Relaxed structures from a DFT study of cyclo[CCHCHCHCHCH] adsorbed on Mo/Si-terminated tetragonal MoSi2(110)

They can include metastable forms and reference structures, such as a clean host or a free molecule. Learned potentials proposed many of the starting structures, and made any amorphous part.

A slab (C6H5Mo28Si56), relaxed in rev-vdW-DF2 with the first 42 atoms held:
95
Lattice="12.0174 0 0 -6.0044 10.4182 0 0 0 25" pbc="T T F"
Si 10.746 0.245 6
Mo 8.155 0.744 6
Si 5.564 1.243 6
Si 3.021 1.733 6
Mo 0.43 2.232 6
Si 9.857 2.732 6
Si 7.314 3.222 6
Mo 4.723 3.721 6
Si 2.132 4.22 6
Si -0.411 4.71 6
Mo -3.002 5.209 6
Si 6.424 5.708 6
Si 3.881 6.198 6
Mo 1.29 6.697 6
Si -1.301 7.197 6
Si -3.844 7.686 6
Mo 5.583 8.186 6
Si 2.992 8.685 6
Si 0.449 9.175 6
Mo -2.142 9.674 6
Si -4.733 10.173 6
Mo 0 0 8.274
Si 9.426 0.499 8.274
Si 6.884 0.989 8.274
Mo 4.293 1.488 8.274
Si 1.702 1.988 8.274
Si -0.841 2.477 8.274
Mo 8.585 2.977 8.274
Si 5.994 3.476 8.274
Si 3.451 3.966 8.274
Mo 0.86 4.465 8.274
Si -1.731 4.964 8.274
Si 7.744 5.454 8.274
Mo 5.153 5.953 8.274
Si 2.562 6.452 8.274
Si 0.019 6.942 8.274
Mo -2.572 7.441 8.274
Si 6.854 7.941 8.274
Si 4.312 8.431 8.274
Mo 1.721 8.93 8.274
Si -0.871 9.429 8.274
Si -3.413 9.919 8.274
Mo 8.155 0.743 10.515
Mo 0.43 2.232 10.517
Mo 4.723 3.722 10.515
Mo -2.999 5.221 10.53
Mo 1.293 6.697 10.517
Mo 5.58 8.185 10.517
Mo -2.145 9.661 10.53
Si 10.746 0.245 10.569
Si 5.565 1.245 10.565
Si 3.02 1.735 10.566
Si 9.857 2.73 10.566
Si 7.313 3.22 10.565
Si 2.132 4.22 10.569
Si -0.412 4.709 10.57
Si 6.423 5.707 10.566
Si 3.88 6.197 10.572
Si -1.301 7.197 10.581
Si -3.843 7.686 10.582
Si 2.994 8.686 10.572
Si 0.45 9.176 10.567
Si -4.732 10.173 10.57
Mo 4.293 1.488 12.712
Mo 8.585 2.977 12.712
Mo 0.857 4.468 12.72
Mo 5.153 5.948 12.72
Mo 1.72 8.935 12.72
Mo -6.001 10.415 12.72
Si 9.406 0.498 12.821
Si 6.904 0.987 12.824
Si 1.68 1.988 12.827
Si -0.82 2.476 12.827
Si 5.974 3.478 12.824
Si 3.472 3.966 12.821
Si -1.758 4.941 12.839
Si 7.759 5.428 12.819
Si 2.533 6.459 12.842
Si 0.053 6.94 12.8
Mo -2.573 7.441 12.845
Si 6.821 7.942 12.8
Si 4.34 8.424 12.842
Si -0.887 9.453 12.821
Si -3.387 9.941 12.839
C -2.578 7.417 15.065
H 7.31 7.011 15.319
H -0.45 7.818 15.328
C -3.751 7.19 15.823
C -1.405 7.625 15.828
C -3.759 7.177 17.218
C -1.397 7.603 17.223
H 7.32 7 17.749
H -0.459 7.768 17.758
C -2.578 7.38 17.931
H -2.578 7.366 19.022

A slab (C6H5Mo28Si56), relaxed in rev-vdW-DF2 with the first 42 atoms held:
95
Lattice="12.0174 0 0 -6.0044 10.4182 0 0 0 25" pbc="T T F"
Si 10.746 0.245 6
Mo 8.155 0.744 6
Si 5.564 1.243 6
Si 3.021 1.733 6
Mo 0.43 2.232 6
Si 9.857 2.732 6
Si 7.314 3.222 6
Mo 4.723 3.721 6
Si 2.132 4.22 6
Si -0.411 4.71 6
Mo -3.002 5.209 6
Si 6.424 5.708 6
Si 3.881 6.198 6
Mo 1.29 6.697 6
Si -1.301 7.197 6
Si -3.844 7.686 6
Mo 5.583 8.186 6
Si 2.992 8.685 6
Si 0.449 9.175 6
Mo -2.142 9.674 6
Si -4.733 10.173 6
Mo 0 0 8.274
Si 9.426 0.499 8.274
Si 6.884 0.989 8.274
Mo 4.293 1.488 8.274
Si 1.702 1.988 8.274
Si -0.841 2.477 8.274
Mo 8.585 2.977 8.274
Si 5.994 3.476 8.274
Si 3.451 3.966 8.274
Mo 0.86 4.465 8.274
Si -1.731 4.964 8.274
Si 7.744 5.454 8.274
Mo 5.153 5.953 8.274
Si 2.562 6.452 8.274
Si 0.019 6.942 8.274
Mo -2.572 7.441 8.274
Si 6.854 7.941 8.274
Si 4.312 8.431 8.274
Mo 1.721 8.93 8.274
Si -0.871 9.429 8.274
Si -3.413 9.919 8.274
Mo 8.154 0.738 10.519
Mo 0.43 2.236 10.514
Mo 4.717 3.719 10.523
Mo 9.009 5.205 10.503
Si 3.904 6.199 10.543
Si -1.321 7.196 10.525
Mo 5.589 8.191 10.507
Mo -2.143 9.674 10.516
Si 10.742 0.25 10.569
Si 5.561 1.24 10.573
Si 3.018 1.736 10.572
Si 9.861 2.728 10.564
Si 7.31 3.214 10.558
Si 2.128 4.221 10.595
Si -0.42 4.701 10.569
Si 6.438 5.703 10.553
Mo 1.3 6.703 10.581
Si -3.856 7.691 10.559
Si 2.994 8.691 10.595
Si 0.442 9.181 10.581
Si -4.73 10.182 10.562
Mo 0.014 0.016 12.709
Mo 4.291 1.48 12.727
Mo 8.576 2.961 12.704
Mo 5.202 5.953 12.697
Mo -2.591 7.433 12.689
Si 9.398 0.514 12.837
Si 6.9 0.978 12.82
Si 1.671 2.032 12.833
Si -0.819 2.467 12.825
Si 5.988 3.483 12.812
Mo 0.814 4.471 12.755
Si -1.804 4.949 12.803
Si 7.768 5.43 12.824
Si -0.093 6.949 12.777
Si 6.85 7.961 12.827
Si 4.391 8.443 12.798
Mo 1.712 8.954 12.803
Si -0.911 9.427 12.839
Si -3.398 9.907 12.819
Si 3.486 3.95 12.864
Si 2.756 6.392 12.864
C 1.893 7.089 14.347
C 0.65 6.305 14.567
H 0.817 5.182 14.761
C 2.117 8.31 15.053
H 3.123 8.688 15.249
C -0.38 6.9 15.398
H -1.276 6.326 15.645
C 0.992 8.915 15.666
C -0.22 8.202 15.85
H 1.104 9.897 16.129
H -1.034 8.681 16.398

A slab (C6H5Mo28Si56), relaxed in rev-vdW-DF2 with the first 42 atoms held:
95
Lattice="12.0174 0 0 -6.0044 10.4182 0 0 0 25" pbc="T T F"
Si 10.746 0.245 6
Mo 8.155 0.744 6
Si 5.564 1.243 6
Si 3.021 1.733 6
Mo 0.43 2.232 6
Si 9.857 2.732 6
Si 7.314 3.222 6
Mo 4.723 3.721 6
Si 2.132 4.22 6
Si -0.411 4.71 6
Mo -3.002 5.209 6
Si 6.424 5.708 6
Si 3.881 6.198 6
Mo 1.29 6.697 6
Si -1.301 7.197 6
Si -3.844 7.686 6
Mo 5.583 8.186 6
Si 2.992 8.685 6
Si 0.449 9.175 6
Mo -2.142 9.674 6
Si -4.733 10.173 6
Mo 0 0 8.274
Si 9.426 0.499 8.274
Si 6.884 0.989 8.274
Mo 4.293 1.488 8.274
Si 1.702 1.988 8.274
Si -0.841 2.477 8.274
Mo 8.585 2.977 8.274
Si 5.994 3.476 8.274
Si 3.451 3.966 8.274
Mo 0.86 4.465 8.274
Si -1.731 4.964 8.274
Si 7.744 5.454 8.274
Mo 5.153 5.953 8.274
Si 2.562 6.452 8.274
Si 0.019 6.942 8.274
Mo -2.572 7.441 8.274
Si 6.854 7.941 8.274
Si 4.312 8.431 8.274
Mo 1.721 8.93 8.274
Si -0.871 9.429 8.274
Si -3.413 9.919 8.274
Mo 8.163 0.745 10.52
Si 3.038 1.722 10.526
Si 9.837 2.742 10.543
Mo 4.719 3.718 10.517
Mo 9.008 5.214 10.505
Mo 1.29 6.695 10.521
Mo 5.584 8.184 10.52
Mo -2.134 9.668 10.5
Si 10.752 0.244 10.595
Si 5.578 1.236 10.559
Mo 0.424 2.241 10.581
Si 7.297 3.228 10.556
Si 2.139 4.224 10.583
Si -0.411 4.717 10.592
Si 6.418 5.71 10.569
Si 3.877 6.199 10.569
Si -1.293 7.194 10.563
Si -3.848 7.688 10.562
Si 2.999 8.686 10.567
Si 0.456 9.175 10.564
Si -4.727 10.16 10.569
Mo 4.306 1.458 12.69
Mo 8.542 3.005 12.697
Mo 5.137 5.947 12.721
Mo -2.571 7.439 12.704
Mo 1.731 8.939 12.716
Si 6.903 1.002 12.819
Si 1.808 1.957 12.78
Si 5.948 3.465 12.838
Si 3.484 3.945 12.845
Mo 0.876 4.491 12.805
Si -1.797 4.992 12.791
Si 7.75 5.473 12.821
Si 2.535 6.46 12.819
Si 0.053 6.957 12.837
Si 6.828 7.934 12.829
Si 4.354 8.455 12.832
Si -0.88 9.404 12.807
Si -3.351 9.886 12.794
Mo -5.958 10.404 12.756
Si 9.395 0.5 12.864
Si -1.044 2.486 12.864
C 0.013 2.822 14.345
C 0.882 1.639 14.573
H 0.316 0.656 14.765
C 0.25 4.043 15.048
H -0.549 4.764 15.24
C 2.052 1.818 15.411
H 2.674 0.956 15.664
C 1.516 4.195 15.664
C 2.381 3.088 15.857
H 1.77 5.152 16.124
H 3.312 3.237 16.407

A slab (C6H5Mo28Si56), relaxed in rev-vdW-DF2 with the first 42 atoms held:
95
Lattice="12.0174 0 0 -6.0044 10.4182 0 0 0 25" pbc="T T F"
Si 10.746 0.245 6
Mo 8.155 0.744 6
Si 5.564 1.243 6
Si 3.021 1.733 6
Mo 0.43 2.232 6
Si 9.857 2.732 6
Si 7.314 3.222 6
Mo 4.723 3.721 6
Si 2.132 4.22 6
Si -0.411 4.71 6
Mo -3.002 5.209 6
Si 6.424 5.708 6
Si 3.881 6.198 6
Mo 1.29 6.697 6
Si -1.301 7.197 6
Si -3.844 7.686 6
Mo 5.583 8.186 6
Si 2.992 8.685 6
Si 0.449 9.175 6
Mo -2.142 9.674 6
Si -4.733 10.173 6
Mo 0 0 8.274
Si 9.426 0.499 8.274
Si 6.884 0.989 8.274
Mo 4.293 1.488 8.274
Si 1.702 1.988 8.274
Si -0.841 2.477 8.274
Mo 8.585 2.977 8.274
Si 5.994 3.476 8.274
Si 3.451 3.966 8.274
Mo 0.86 4.465 8.274
Si -1.731 4.964 8.274
Si 7.744 5.454 8.274
Mo 5.153 5.953 8.274
Si 2.562 6.452 8.274
Si 0.019 6.942 8.274
Mo -2.572 7.441 8.274
Si 6.854 7.941 8.274
Si 4.312 8.431 8.274
Mo 1.721 8.93 8.274
Si -0.871 9.429 8.274
Si -3.413 9.919 8.274
Mo 8.16 0.751 10.543
Si 5.569 1.244 10.55
Mo 0.435 2.23 10.498
Mo 4.729 3.719 10.514
Si 3.871 6.203 10.543
Mo 1.286 6.692 10.503
Mo 5.582 8.187 10.501
Mo -2.141 9.691 10.493
Si -4.725 10.172 10.548
Si 10.742 0.242 10.551
Si 3.016 1.736 10.553
Si 9.842 2.73 10.612
Si 7.333 3.22 10.617
Si 2.137 4.22 10.557
Si -0.424 4.706 10.57
Mo 9.005 5.188 10.64
Si 6.429 5.708 10.574
Si -1.296 7.208 10.562
Si -3.851 7.706 10.563
Si 2.995 8.672 10.552
Si 0.441 9.169 10.551
Mo 0.001 0.004 12.681
Mo 4.298 1.507 12.683
Si -0.759 2.446 12.744
Mo 0.855 4.443 12.683
Mo 5.124 5.957 12.674
Mo -2.557 7.552 12.676
Mo 1.718 8.901 12.686
Si 9.441 0.372 12.812
Si 6.827 0.886 12.8
Si 1.706 1.979 12.82
Si 5.902 3.503 12.815
Si 3.44 3.97 12.835
Si 2.549 6.434 12.798
Si 0.054 6.983 12.833
Si 6.82 8.018 12.833
Si 4.312 8.415 12.812
Si -0.88 9.456 12.805
Si -3.401 9.972 12.802
Si -1.599 5.186 13.018
Mo 8.594 2.736 13.12
Si 7.644 5.758 13.057
C 9.483 4.376 14.427
C 8.1 4.894 14.764
C 7.214 3.687 14.912
H -0.989 2.936 15.024
C 9.953 3.151 14.978
H 6.14 3.868 15.052
C 7.668 2.409 15.302
C 9.054 2.125 15.358
H 6.942 1.633 15.559
H 8.049 5.611 15.608
H 9.418 1.159 15.712

A slab (C6H5Mo28Si56), relaxed in rev-vdW-DF2 with the first 42 atoms held:
95
Lattice="12.0174 0 0 -6.0044 10.4182 0 0 0 25" pbc="T T F"
Si 10.746 0.245 6
Mo 8.155 0.744 6
Si 5.564 1.243 6
Si 3.021 1.733 6
Mo 0.43 2.232 6
Si 9.857 2.732 6
Si 7.314 3.222 6
Mo 4.723 3.721 6
Si 2.132 4.22 6
Si -0.411 4.71 6
Mo -3.002 5.209 6
Si 6.424 5.708 6
Si 3.881 6.198 6
Mo 1.29 6.697 6
Si -1.301 7.197 6
Si -3.844 7.686 6
Mo 5.583 8.186 6
Si 2.992 8.685 6
Si 0.449 9.175 6
Mo -2.142 9.674 6
Si -4.733 10.173 6
Mo 0 0 8.274
Si 9.426 0.499 8.274
Si 6.884 0.989 8.274
Mo 4.293 1.488 8.274
Si 1.702 1.988 8.274
Si -0.841 2.477 8.274
Mo 8.585 2.977 8.274
Si 5.994 3.476 8.274
Si 3.451 3.966 8.274
Mo 0.86 4.465 8.274
Si -1.731 4.964 8.274
Si 7.744 5.454 8.274
Mo 5.153 5.953 8.274
Si 2.562 6.452 8.274
Si 0.019 6.942 8.274
Mo -2.572 7.441 8.274
Si 6.854 7.941 8.274
Si 4.312 8.431 8.274
Mo 1.721 8.93 8.274
Si -0.871 9.429 8.274
Si -3.413 9.919 8.274
Mo 8.163 0.745 10.52
Si 3.038 1.722 10.527
Si 9.837 2.742 10.543
Mo 4.719 3.718 10.517
Mo 9.007 5.215 10.505
Mo 1.29 6.695 10.522
Mo 5.584 8.184 10.519
Mo -2.134 9.668 10.5
Si 10.752 0.243 10.595
Si 5.578 1.236 10.559
Mo 0.425 2.242 10.582
Si 7.297 3.228 10.556
Si 2.14 4.224 10.581
Si -0.411 4.717 10.592
Si 6.418 5.71 10.569
Si 3.877 6.199 10.569
Si -1.293 7.195 10.563
Si -3.848 7.688 10.562
Si 2.999 8.687 10.567
Si 0.456 9.175 10.564
Si -4.728 10.161 10.569
Mo 4.306 1.458 12.689
Mo 8.542 3.006 12.697
Mo 5.137 5.947 12.721
Mo -2.572 7.439 12.703
Mo 1.731 8.939 12.716
Si 6.903 1.002 12.819
Si 1.808 1.957 12.781
Si 5.948 3.466 12.838
Si 3.484 3.945 12.844
Mo 0.876 4.492 12.807
Si -1.796 4.992 12.791
Si 7.75 5.472 12.82
Si 2.536 6.461 12.819
Si 0.053 6.958 12.838
Si 6.828 7.934 12.828
Si 4.353 8.455 12.831
Si -0.88 9.404 12.807
Si -3.351 9.886 12.793
Mo -5.958 10.403 12.756
Si 9.395 0.5 12.864
Si -1.045 2.482 12.864
C 0.012 2.827 14.344
C 0.891 1.651 14.578
H 0.336 0.667 14.778
C 0.241 4.056 15.038
H -0.565 4.768 15.238
C 2.066 1.848 15.407
C 1.517 4.228 15.627
H 2.696 0.993 15.667
C 2.392 3.126 15.829
H 1.769 5.191 16.075
H 3.327 3.291 16.368
